Relaxed point defects in Ag2SnTe2S (Cmc21)

Each is one defect in a periodic cell, named by the atoms that it adds and removes. Nearby atoms may have rearranged, and its site needn't be the most stable one. Unless it was free, the lattice is the bulk crystal's, which may come from another functional.

In in place of one Sn atom (Ag16InS8Sn7Te16, charge +1), loosely relaxed in r2SCAN+rVV10:
48
Lattice="0 -7.5021 7.0838 0 -7.5021 -7.0838 13.3506 0 0" pbc="T T T"
In 13.347 -4.322 -3.904
Ag 8.19 -4.88 -3.684
Ag 2.037 -8.885 -3.596
Ag 11.329 -8.906 -3.562
Sn 6.679 -8.74 -3.557
Ag 5.158 -4.864 -3.637
S 0.021 -10.142 -2.679
Te 4.429 -9.965 -2.691
Te 8.923 -9.996 -2.705
Te 1.487 -6.35 -2.63
Te 11.89 -6.364 -2.611
S 6.677 -6.475 -2.515
Sn -0.001 -10.017 -0.163
Ag 1.938 -13.705 -0.075
Sn 6.672 -13.87 0.021
Ag 11.433 -13.737 -0.021
Ag 4.775 -10.002 0.03
Ag 8.588 -9.983 0.018
Sn 6.679 -6.349 0.013
Ag 2.023 -6.164 0.049
Sn 0.014 -2.55 0.034
Ag 4.753 -2.445 0.018
Ag 8.625 -2.436 -0.011
Ag 11.338 -6.201 0.069
Te 8.958 -12.612 0.821
S 0.012 -12.311 0.762
Te 11.078 -8.868 0.814
Te 2.281 -8.843 0.753
Te 4.435 -5.063 0.813
Te 8.932 -5.053 0.782
Te 2.297 -1.289 0.778
Te 11.073 -1.322 0.807
Te 4.396 -12.627 0.868
S 6.677 -8.644 1.001
S 0.001 -4.874 0.99
S 6.69 -1.16 0.984
Ag 1.956 -8.746 3.452
Ag 11.35 -8.671 3.524
Ag 4.817 -5.056 3.525
Ag 8.509 -5.076 3.486
Sn 0.005 -4.976 3.516
Sn 6.656 -8.73 3.55
Te 2.316 -6.149 4.308
Te 8.96 -9.952 4.358
Te 4.363 -9.942 4.386
Te 11.034 -6.077 4.362
S 6.668 -6.441 4.547
S 13.328 -9.835 4.593

In in place of one Sn atom (Ag32InS16Sn15Te32, charge -1), relaxed in r2SCAN+rVV10:
96
Lattice="0 -15.0041 0 -13.3506 -7.5021 0 0 -7.5021 -14.1677" pbc="T T T"
Ag -8.639 -24.923 -14.155
Ag -8.627 -17.404 -14.16
Ag -4.74 -24.948 -14.134
Ag -4.715 -17.451 -14.127
Te -11.111 -23.826 -13.351
Te -8.949 -20.057 -13.4
Te -2.242 -16.306 -13.367
Te -8.944 -12.563 -13.363
Te -4.407 -12.583 -13.378
Te -2.266 -8.798 -13.365
Te -4.413 -20.088 -13.344
Te -11.1 -16.317 -13.346
S -13.345 -27.386 -13.245
S -6.676 -23.626 -13.193
S -13.345 -19.861 -13.19
S -6.663 -16.124 -13.194
Ag -8.606 -20.077 -10.684
In 0 -19.925 -10.663
Ag -4.756 -12.568 -10.656
Ag -11.404 -23.786 -10.615
Sn -6.672 -23.696 -10.634
Ag -4.703 -20.118 -10.604
Ag -11.41 -16.272 -10.61
Ag -1.949 -16.314 -10.633
Sn -6.669 -16.194 -10.633
Ag -8.658 -12.61 -10.633
Sn 0.001 -12.428 -10.634
Ag -1.944 -8.795 -10.64
Te -8.941 -24.959 -9.86
Te -11.075 -21.157 -9.806
Te -2.264 -21.185 -9.839
Te -8.933 -17.452 -9.847
Te -4.404 -17.464 -9.837
Te -11.086 -13.669 -9.811
Te -2.27 -13.669 -9.832
Te -4.408 -9.952 -9.828
S -13.349 -25.078 -9.662
S -6.695 -21.376 -9.671
S -6.678 -13.871 -9.672
S -0.005 -10.105 -9.681
Sn -0.002 -17.553 -7.178
Sn -6.676 -21.321 -7.122
Ag -11.41 -21.216 -7.072
Ag -4.718 -17.464 -7.103
Ag -8.627 -17.414 -7.113
Sn -6.68 -13.821 -7.122
Ag -11.428 -13.704 -7.098
Ag -1.935 -13.686 -7.102
Sn -0.003 -10.065 -7.126
Ag -8.625 -9.939 -7.13
Ag -4.724 -9.942 -7.093
Ag -1.939 -6.172 -7.127
Te -11.09 -23.842 -6.271
Te -8.933 -20.053 -6.299
Te -4.416 -20.086 -6.264
Te -11.094 -16.325 -6.264
Te -2.257 -16.314 -6.287
Te -8.94 -12.567 -6.287
Te -4.415 -12.574 -6.278
Te -2.257 -8.8 -6.287
S -13.349 -12.356 -6.153
S -13.342 -19.875 -6.129
S -6.658 -16.133 -6.136
S -6.674 -8.629 -6.137
Ag -8.621 -20.076 -3.567
Sn -13.348 -19.945 -3.564
Ag -1.955 -16.344 -3.558
Sn -6.672 -16.189 -3.573
Ag -8.623 -12.582 -3.558
Sn -13.349 -12.41 -3.611
Ag -1.952 -8.834 -3.553
Sn -6.671 -8.685 -3.575
Ag -11.406 -16.316 -3.524
Ag -4.738 -12.563 -3.535
Ag -11.399 -8.831 -3.532
Ag -4.736 -5.063 -3.524
Te -2.261 -13.698 -2.755
Te -2.244 -6.18 -2.758
Te -11.083 -21.196 -2.737
Te -8.928 -17.439 -2.729
Te -4.42 -17.434 -2.706
Te -11.101 -13.672 -2.736
Te -8.924 -9.939 -2.729
Te -4.418 -9.933 -2.706
S -6.683 -13.879 -2.583
S -0.005 -10.13 -2.58
S -6.688 -6.375 -2.584
S -0.006 -2.613 -2.586
Ag -11.412 -21.199 -0.004
Sn -6.678 -13.822 -0.022
Ag -11.447 -13.702 -0.007
Ag -1.94 -13.674 -0.023
Sn -0.003 -10.119 -0.023
Sn -6.685 -6.32 -0.023
Ag -1.91 -6.179 -0.028
Sn -0.008 -2.559 -0.026
